Relaxed structures from a DFT study of B on C's site at the coherent twin boundary on (111) in SiC (F-43m)

They can include metastable forms and reference structures, such as a clean host or a free molecule. Learned potentials proposed many of the starting structures, and made any amorphous part.

A guest at one site (BC167Si168, charge -1), relaxed in r2SCAN:
336
Lattice="9.2414 -5.3355 0 0 10.671 0 0 0 35.2273" pbc="T T T"
C 4.622 -2.668 1.88
C 7.688 -2.64 1.88
B -0.001 0 1.879
C 3.11 -0.002 1.881
C 6.16 0 1.88
C 7.683 2.643 1.88
C 1.552 2.695 1.88
C 4.618 2.667 1.88
C -0.001 5.338 1.88
C 3.08 5.336 1.88
C 6.13 5.333 1.88
C 1.557 7.979 1.88
Si 6.165 -3.56 2.5
Si 1.557 -0.899 2.512
Si 4.628 -0.89 2.503
Si 7.697 -0.882 2.503
Si -0.001 1.799 2.512
Si 3.075 1.776 2.5
Si 6.155 1.772 2.503
Si 4.612 4.446 2.503
Si 7.683 4.436 2.512
Si 1.543 4.454 2.503
Si -0.001 7.12 2.5
Si 3.085 7.108 2.503
C 6.163 -3.558 4.396
C 1.558 -0.9 4.422
C 4.624 -0.892 4.399
C 7.702 -0.885 4.399
C 0 1.799 4.422
C 3.078 1.777 4.396
C 6.156 1.777 4.399
C 4.617 4.443 4.399
C 7.683 4.436 4.422
C 1.539 4.451 4.399
C 0 7.117 4.396
C 3.085 7.112 4.399
Si 7.706 -4.449 5.017
Si 3.085 -1.781 5.028
Si 6.164 -1.78 5.017
Si 1.535 0.886 5.017
Si 4.618 0.887 5.017
Si 7.7 0.893 5.017
Si 0 3.562 5.028
Si 3.077 3.556 5.017
Si 6.156 3.555 5.028
Si 1.541 6.228 5.017
Si 4.623 6.223 5.017
Si 0 8.898 5.017
C 7.701 -4.446 6.916
C 3.087 -1.782 6.922
C 6.163 -1.779 6.914
C 1.541 0.89 6.916
C 4.619 0.888 6.914
C 7.701 0.891 6.914
C 0 3.565 6.922
C 3.079 3.556 6.914
C 6.154 3.553 6.922
C 1.541 6.227 6.914
C 4.622 6.223 6.914
C 0 8.892 6.916
Si 4.624 -2.67 7.542
Si 7.703 -2.668 7.54
Si 0 0 7.539
Si 3.08 -0.002 7.54
Si 6.161 0 7.538
Si 1.539 2.668 7.54
Si 4.617 2.666 7.542
Si 7.7 2.669 7.54
Si 0 5.339 7.542
Si 3.081 5.335 7.538
Si 6.162 5.334 7.54
Si 1.541 8.005 7.54
C 4.623 -2.669 9.441
C 7.702 -2.667 9.44
C 0 0 9.439
C 3.081 -0.001 9.44
C 6.161 0 9.438
C 1.54 2.668 9.44
C 4.619 2.666 9.441
C 7.701 2.668 9.44
C 0 5.338 9.441
C 3.081 5.335 9.438
C 6.161 5.335 9.44
C 1.541 8.003 9.44
Si 7.702 -4.446 10.058
Si 3.082 -1.779 10.058
Si 6.162 -1.779 10.059
Si 1.54 0.889 10.058
Si 4.621 0.888 10.059
Si 7.701 0.89 10.059
Si 0 3.558 10.058
Si 3.08 3.557 10.059
Si 6.16 3.556 10.058
Si 1.541 6.226 10.059
Si 4.622 6.224 10.059
Si 0 8.893 10.058
C 7.702 -4.446 11.951
C 3.081 -1.779 11.951
C 6.162 -1.778 11.951
C 1.541 0.889 11.951
C 4.621 0.889 11.951
C 7.701 0.889 11.951
C 0.001 3.557 11.951
C 3.081 3.557 11.951
C 6.161 3.557 11.951
C 1.541 6.225 11.951
C 4.621 6.224 11.951
C 0.001 8.892 11.951
Si 6.162 -3.557 12.574
Si 1.541 -0.889 12.574
Si 4.621 -0.889 12.574
Si 7.702 -0.889 12.574
Si 0.001 1.779 12.574
Si 3.081 1.778 12.574
Si 6.161 1.778 12.574
Si 1.541 4.446 12.574
Si 4.621 4.446 12.574
Si 7.702 4.446 12.574
Si 0.001 7.114 12.574
Si 3.081 7.114 12.574
C 6.162 -3.557 14.465
C 1.541 -0.889 14.465
C 4.621 -0.889 14.465
C 7.702 -0.889 14.465
C 0.001 1.779 14.465
C 3.081 1.779 14.465
C 6.162 1.779 14.465
C 1.541 4.446 14.465
C 4.621 4.446 14.465
C 7.702 4.446 14.465
C 0.001 7.114 14.465
C 3.081 7.114 14.465
Si 4.621 -2.668 15.09
Si 7.702 -2.668 15.09
Si 0.001 0 15.089
Si 3.081 0 15.09
Si 6.162 0 15.09
Si 1.541 2.668 15.09
Si 4.621 2.668 15.09
Si 7.702 2.668 15.09
Si 0.001 5.336 15.09
Si 3.081 5.336 15.09
Si 6.162 5.336 15.09
Si 1.541 8.003 15.09
C 4.621 -2.667 16.979
C 7.702 -2.667 16.979
C 0.001 0 16.979
C 3.081 0 16.979
C 6.162 0 16.979
C 1.541 2.668 16.979
C 4.621 2.668 16.979
C 7.702 2.668 16.979
C 0.001 5.336 16.979
C 3.081 5.336 16.979
C 6.162 5.336 16.979
C 1.541 8.004 16.979
Si 7.702 -4.446 17.605
Si 3.081 -1.778 17.605
Si 6.162 -1.778 17.605
Si 1.541 0.89 17.605
Si 4.621 0.89 17.605
Si 7.702 0.89 17.605
Si 0.001 3.557 17.605
Si 3.081 3.557 17.605
Si 6.162 3.557 17.605
Si 1.541 6.225 17.605
Si 4.621 6.225 17.605
Si 0.001 8.893 17.605
C 7.702 -4.446 19.492
C 3.081 -1.778 19.492
C 6.161 -1.778 19.492
C 1.541 0.89 19.492
C 4.621 0.89 19.492
C 7.702 0.89 19.492
C 0 3.558 19.492
C 3.081 3.558 19.492
C 6.161 3.558 19.492
C 1.541 6.225 19.492
C 4.621 6.225 19.492
C 0 8.893 19.492
Si 6.161 -3.556 20.12
Si 1.541 -0.889 20.12
Si 4.621 -0.889 20.12
Si 7.702 -0.889 20.12
Si 0 1.779 20.12
Si 3.081 1.779 20.12
Si 6.161 1.779 20.12
Si 1.541 4.447 20.12
Si 4.621 4.447 20.12
Si 7.702 4.447 20.12
Si 0 7.115 20.12
Si 3.081 7.115 20.12
C 6.161 -3.556 22.006
C 1.54 -0.888 22.006
C 4.621 -0.888 22.006
C 7.701 -0.888 22.006
C 0 1.779 22.006
C 3.081 1.779 22.006
C 6.161 1.779 22.006
C 1.54 4.447 22.006
C 4.621 4.447 22.006
C 7.701 4.447 22.006
C 0 7.115 22.006
C 3.08 7.115 22.006
Si 4.621 -2.667 22.635
Si 7.701 -2.667 22.635
Si 0 0.001 22.636
Si 3.08 0.001 22.635
Si 6.161 0.001 22.635
Si 1.54 2.669 22.635
Si 4.621 2.669 22.635
Si 7.701 2.669 22.635
Si 0 5.336 22.635
Si 3.08 5.336 22.635
Si 6.161 5.337 22.635
Si 1.54 8.004 22.635
C 4.62 -2.667 24.519
C 7.701 -2.667 24.518
C 0 0.001 24.519
C 3.08 0.001 24.518
C 6.161 0.001 24.519
C 1.54 2.669 24.518
C 4.62 2.669 24.519
C 7.701 2.669 24.518
C 0 5.336 24.519
C 3.08 5.337 24.519
C 6.16 5.337 24.518
C 1.54 8.004 24.518
Si 7.701 -4.445 25.155
Si 3.08 -1.777 25.154
Si 6.16 -1.777 25.155
Si 1.54 0.89 25.155
Si 4.62 0.89 25.155
Si 7.701 0.89 25.155
Si 0 3.558 25.154
Si 3.08 3.558 25.155
Si 6.161 3.558 25.154
Si 1.54 6.226 25.155
Si 4.62 6.226 25.155
Si 0 8.894 25.155
C 7.7 -4.445 27.042
C 3.079 -1.777 27.041
C 6.16 -1.777 27.043
C 1.54 0.89 27.042
C 4.62 0.891 27.043
C 7.7 0.89 27.043
C -0.001 3.557 27.041
C 3.08 3.558 27.043
C 6.161 3.558 27.041
C 1.539 6.225 27.043
C 4.62 6.226 27.043
C -0.001 8.893 27.042
Si 4.619 -2.666 27.674
Si 7.7 -2.667 27.674
Si -0.001 0.001 27.674
Si 3.08 0.001 27.674
Si 6.16 0.001 27.675
Si 1.54 2.669 27.674
Si 4.621 2.669 27.674
Si 7.7 2.669 27.674
Si -0.001 5.335 27.674
Si 3.08 5.337 27.675
Si 6.16 5.337 27.674
Si 1.539 8.004 27.674
C 9.24 -5.335 29.554
C 4.617 -2.665 29.553
C 7.699 -2.667 29.553
C 3.08 0.002 29.553
C 6.16 0.001 29.556
C 9.24 -0.002 29.553
C 1.54 2.669 29.553
C 4.622 2.67 29.553
C 7.7 2.668 29.553
C 3.079 5.336 29.556
C 6.16 5.337 29.553
C 1.539 8.004 29.553
Si 6.157 -3.554 30.186
Si 9.24 -3.556 30.189
Si 1.54 -0.889 30.189
Si 4.619 -0.888 30.191
Si 7.7 -0.89 30.191
Si 3.082 1.781 30.186
Si 6.161 1.78 30.191
Si 9.24 1.776 30.186
Si 1.539 4.446 30.191
Si 4.621 4.448 30.191
Si 7.7 4.447 30.189
Si 3.078 7.115 30.191
C 6.154 -3.553 32.061
C 9.24 -3.556 32.066
C 1.54 -0.889 32.066
C 4.618 -0.887 32.071
C 7.7 -0.89 32.071
C 3.085 1.783 32.061
C 6.162 1.78 32.071
C 9.24 1.773 32.061
C 1.54 4.445 32.071
C 4.621 4.448 32.071
C 7.7 4.447 32.066
C 3.078 7.115 32.071
Si 7.694 -4.442 32.698
Si 3.077 -1.776 32.708
Si 6.158 -1.778 32.706
Si 9.24 -1.781 32.708
Si 1.546 0.894 32.698
Si 4.62 0.892 32.706
Si 7.701 0.888 32.706
Si 3.081 3.557 32.706
Si 6.163 3.559 32.708
Si 9.24 3.55 32.698
Si 1.538 6.224 32.706
Si 4.619 6.227 32.706
C 7.686 -4.437 34.56
C 3.078 -1.777 34.589
C 6.158 -1.777 34.587
C 1.554 0.898 34.56
C 4.622 0.891 34.587
C 7.7 0.887 34.587
C -0.001 3.555 34.589
C 3.082 3.559 34.587
C 6.162 3.559 34.589
C 1.539 6.223 34.587
C 4.618 6.227 34.587
C -0.001 8.876 34.56
Si 9.24 -5.335 35.197
Si 4.618 -2.666 35.221
Si 7.699 -2.672 35.223
Si 3.076 0.004 35.223
Si 6.16 0 35.221
Si 1.541 2.663 35.223
Si 4.622 2.669 35.221
Si 7.705 2.669 35.223
Si -0.001 5.334 35.221
Si 3.08 5.336 35.221
Si 6.164 5.34 35.223
Si 1.534 8.005 35.223

A guest at one site (BC167Si168, charge -1), relaxed in r2SCAN:
336
Lattice="9.2414 -5.3355 0 0 10.671 0 0 0 35.2273" pbc="T T T"
C 4.621 -2.668 1.877
C 7.701 -2.668 1.877
C 0 0 1.877
C 3.08 0 1.877
C 6.161 0 1.877
C 1.54 2.668 1.877
C 4.621 2.668 1.877
C 7.701 2.668 1.877
C 0 5.336 1.877
C 3.08 5.336 1.877
C 6.161 5.336 1.877
C 1.54 8.003 1.877
Si 6.161 -3.557 2.507
Si 1.54 -0.889 2.507
Si 4.621 -0.889 2.507
Si 7.701 -0.889 2.507
Si 0 1.779 2.507
Si 3.081 1.779 2.507
Si 6.161 1.779 2.507
Si 1.54 4.446 2.507
Si 4.621 4.446 2.507
Si 7.701 4.446 2.507
Si 0 7.114 2.507
Si 3.081 7.114 2.507
C 6.161 -3.557 4.391
C 1.54 -0.889 4.391
C 4.621 -0.889 4.39
C 7.701 -0.889 4.39
C 0 1.778 4.391
C 3.081 1.778 4.391
C 6.161 1.778 4.39
C 1.54 4.446 4.39
C 4.621 4.446 4.39
C 7.701 4.446 4.391
C 0 7.114 4.391
C 3.081 7.114 4.39
Si 7.701 -4.446 5.022
Si 3.081 -1.779 5.022
Si 6.161 -1.778 5.022
Si 1.54 0.889 5.022
Si 4.621 0.889 5.022
Si 7.701 0.889 5.022
Si 0 3.557 5.022
Si 3.081 3.557 5.022
Si 6.161 3.557 5.022
Si 1.541 6.225 5.022
Si 4.621 6.224 5.022
Si 0 8.892 5.022
C 7.702 -4.446 6.903
C 3.081 -1.779 6.903
C 6.162 -1.778 6.903
C 1.541 0.889 6.903
C 4.621 0.889 6.903
C 7.701 0.889 6.903
C 0 3.557 6.903
C 3.081 3.557 6.903
C 6.161 3.556 6.903
C 1.541 6.225 6.903
C 4.621 6.224 6.903
C 0 8.892 6.903
Si 4.622 -2.669 7.541
Si 7.702 -2.668 7.541
Si 0 0 7.541
Si 3.081 0 7.541
Si 6.161 0 7.542
Si 1.541 2.668 7.541
Si 4.62 2.667 7.54
Si 7.701 2.667 7.541
Si 0.001 5.337 7.54
Si 3.081 5.335 7.542
Si 6.161 5.335 7.541
Si 1.541 8.003 7.541
C 4.624 -2.67 9.426
C 7.702 -2.667 9.426
C 0.001 0 9.427
C 3.082 -0.001 9.426
C 6.162 0 9.429
C 1.541 2.668 9.426
C 4.619 2.666 9.426
C 7.701 2.667 9.426
C 0.001 5.338 9.426
C 3.081 5.335 9.429
C 6.161 5.334 9.426
C 1.542 8.003 9.426
Si 7.702 -4.446 10.06
Si 3.084 -1.781 10.058
Si 6.163 -1.779 10.062
Si 1.541 0.889 10.06
Si 4.621 0.888 10.062
Si 7.702 0.89 10.062
Si 0.001 3.56 10.058
Si 3.08 3.556 10.062
Si 6.159 3.555 10.058
Si 1.541 6.226 10.062
Si 4.622 6.224 10.062
Si 0.001 8.892 10.06
C 7.702 -4.446 11.937
C 3.087 -1.782 11.932
C 6.164 -1.779 11.942
C 1.542 0.889 11.937
C 4.62 0.888 11.942
C 7.702 0.891 11.942
C 0.001 3.563 11.932
C 3.08 3.556 11.942
C 6.156 3.553 11.932
C 1.542 6.226 11.942
C 4.623 6.223 11.942
C 0.001 8.892 11.937
Si 6.165 -3.559 12.579
Si 1.548 -0.893 12.569
Si 4.622 -0.892 12.577
Si 7.704 -0.888 12.577
Si 0.001 1.786 12.569
Si 3.079 1.777 12.579
Si 6.16 1.779 12.577
Si 1.54 4.447 12.577
Si 4.621 4.444 12.577
Si 7.696 4.442 12.569
Si 0.001 7.117 12.579
Si 3.083 7.114 12.577
C 1.556 -0.898 14.432
C 0.001 1.795 14.431
C 7.688 4.438 14.431
C 6.164 -3.558 14.46
C 4.624 -0.891 14.458
C 7.703 -0.887 14.458
C 3.08 1.777 14.46
C 6.16 1.777 14.458
C 1.541 4.449 14.458
C 4.62 4.444 14.458
C 0.001 7.116 14.46
C 3.084 7.113 14.458
Si 4.624 -2.669 15.092
Si 7.708 -2.669 15.094
Si 0.001 0 15.069
Si 3.078 -0.004 15.094
Si 6.162 0 15.092
Si 1.537 2.666 15.094
Si 4.62 2.666 15.092
Si 7.701 2.672 15.094
Si 0.001 5.337 15.092
Si 3.082 5.335 15.092
Si 6.166 5.331 15.094
Si 1.543 8.008 15.094
C 4.62 -2.667 16.978
C 7.685 -2.643 16.979
B 0.001 0 16.978
C 3.112 0.003 16.979
C 6.162 0 16.978
C 7.69 2.64 16.979
C 1.559 2.692 16.979
C 4.624 2.669 16.978
C 0.001 5.333 16.978
C 3.082 5.335 16.978
C 6.132 5.338 16.979
C 1.554 7.976 16.979
Si 7.685 -4.436 17.611
Si 3.077 -1.776 17.598
Si 6.157 -1.772 17.601
Si 1.559 0.899 17.611
Si 4.63 0.89 17.601
Si 7.699 0.882 17.601
Si 0.001 3.551 17.599
Si 3.087 3.563 17.601
Si 6.167 3.56 17.599
Si 1.545 6.217 17.601
Si 4.614 6.226 17.601
Si 0.001 8.872 17.611
C 7.685 -4.436 19.52
C 3.079 -1.777 19.494
C 6.158 -1.777 19.497
C 1.56 0.9 19.52
C 4.626 0.892 19.497
C 7.703 0.885 19.497
C 0.001 3.554 19.494
C 3.086 3.559 19.497
C 6.165 3.558 19.494
C 1.541 6.22 19.497
C 4.618 6.228 19.497
C 0.001 8.872 19.521
Si 6.158 -3.554 20.127
Si 1.536 -0.886 20.115
Si 4.619 -0.887 20.116
Si 7.702 -0.893 20.116
Si 0.001 1.773 20.115
Si 3.086 1.781 20.127
Si 6.166 1.78 20.116
Si 1.542 4.443 20.116
Si 4.625 4.449 20.116
Si 7.708 4.449 20.115
Si 0.001 7.109 20.127
Si 3.078 7.115 20.116
C 6.155 -3.553 22.022
C 1.542 -0.889 22.016
C 4.62 -0.888 22.013
C 7.702 -0.891 22.013
C 0.001 1.779 22.016
C 3.088 1.783 22.022
C 6.164 1.779 22.013
C 1.542 4.444 22.013
C 4.623 4.448 22.013
C 7.702 4.446 22.016
C 0.001 7.106 22.022
C 3.08 7.115 22.013
Si 4.618 -2.666 22.637
Si 7.701 -2.669 22.634
Si 0.001 0 22.633
Si 3.081 0.002 22.634
Si 6.162 0 22.632
Si 1.542 2.667 22.634
Si 4.625 2.67 22.637
Si 7.704 2.668 22.634
Si 0.001 5.332 22.637
Si 3.082 5.336 22.632
Si 6.163 5.337 22.634
Si 1.54 8.003 22.634
C 4.619 -2.666 24.53
C 7.702 -2.667 24.529
C 0.001 0 24.529
C 3.082 0.001 24.529
C 6.162 0 24.527
C 1.542 2.668 24.529
C 4.624 2.669 24.53
C 7.702 2.668 24.529
C 0.001 5.333 24.53
C 3.081 5.336 24.527
C 6.162 5.336 24.529
C 1.541 8.003 24.529
Si 7.702 -4.446 25.154
Si 3.08 -1.778 25.155
Si 6.161 -1.778 25.154
Si 1.541 0.89 25.154
Si 4.622 0.89 25.154
Si 7.702 0.889 25.154
Si 0.001 3.556 25.155
Si 3.082 3.557 25.154
Si 6.163 3.558 25.155
Si 1.541 6.224 25.154
Si 4.621 6.226 25.154
Si 0.001 8.893 25.154
C 7.702 -4.446 27.052
C 3.08 -1.778 27.053
C 6.161 -1.778 27.052
C 1.541 0.89 27.052
C 4.621 0.89 27.052
C 7.702 0.889 27.052
C 0.001 3.557 27.053
C 3.081 3.557 27.052
C 6.162 3.558 27.053
C 1.541 6.225 27.052
C 4.621 6.225 27.052
C 0 8.893 27.052
Si 4.621 -2.667 27.673
Si 7.701 -2.668 27.673
Si 0 0 27.673
Si 3.081 0.001 27.673
Si 6.161 0 27.673
Si 1.541 2.668 27.673
Si 4.621 2.668 27.673
Si 7.702 2.668 27.673
Si 0 5.335 27.673
Si 3.081 5.336 27.673
Si 6.161 5.336 27.673
Si 1.541 8.003 27.673
C 4.621 -2.667 29.563
C 7.701 -2.667 29.563
C 0 0 29.563
C 3.081 0 29.563
C 6.161 0 29.563
C 1.541 2.668 29.563
C 4.621 2.668 29.563
C 7.701 2.668 29.563
C 0 5.336 29.563
C 3.081 5.336 29.563
C 6.161 5.336 29.563
C 1.54 8.003 29.563
Si 6.161 -3.557 30.188
Si 1.54 -0.889 30.188
Si 4.621 -0.889 30.188
Si 7.701 -0.889 30.188
Si 0 1.779 30.188
Si 3.081 1.779 30.188
Si 6.161 1.779 30.188
Si 1.54 4.447 30.188
Si 4.621 4.447 30.188
Si 7.701 4.447 30.188
Si 0 7.114 30.188
Si 3.081 7.114 30.188
C 6.161 -3.557 32.077
C 1.54 -0.889 32.077
C 4.621 -0.889 32.077
C 7.701 -0.889 32.077
C 0 1.779 32.077
C 3.081 1.779 32.077
C 6.161 1.779 32.077
C 1.54 4.447 32.077
C 4.621 4.447 32.077
C 7.701 4.447 32.077
C 0 7.114 32.077
C 3.081 7.114 32.077
Si 7.701 -4.446 32.704
Si 3.081 -1.778 32.704
Si 6.161 -1.778 32.704
Si 1.54 0.89 32.704
Si 4.621 0.889 32.704
Si 7.701 0.89 32.704
Si 0 3.557 32.704
Si 3.081 3.557 32.704
Si 6.161 3.557 32.704
Si 1.54 6.225 32.704
Si 4.621 6.225 32.704
Si 0 8.893 32.704
C 7.701 -4.446 34.591
C 3.08 -1.778 34.591
C 6.161 -1.778 34.591
C 1.54 0.889 34.591
C 4.621 0.889 34.591
C 7.701 0.889 34.591
C 0 3.557 34.591
C 3.08 3.557 34.591
C 6.161 3.557 34.591
C 1.54 6.225 34.591
C 4.621 6.225 34.591
C 0 8.893 34.591
Si 4.621 -2.668 35.219
Si 7.701 -2.668 35.219
Si 0 0 35.219
Si 3.08 0 35.219
Si 6.161 0 35.219
Si 1.54 2.668 35.219
Si 4.621 2.668 35.219
Si 7.701 2.668 35.219
Si 0 5.336 35.219
Si 3.08 5.336 35.219
Si 6.161 5.336 35.219
Si 1.54 8.003 35.219
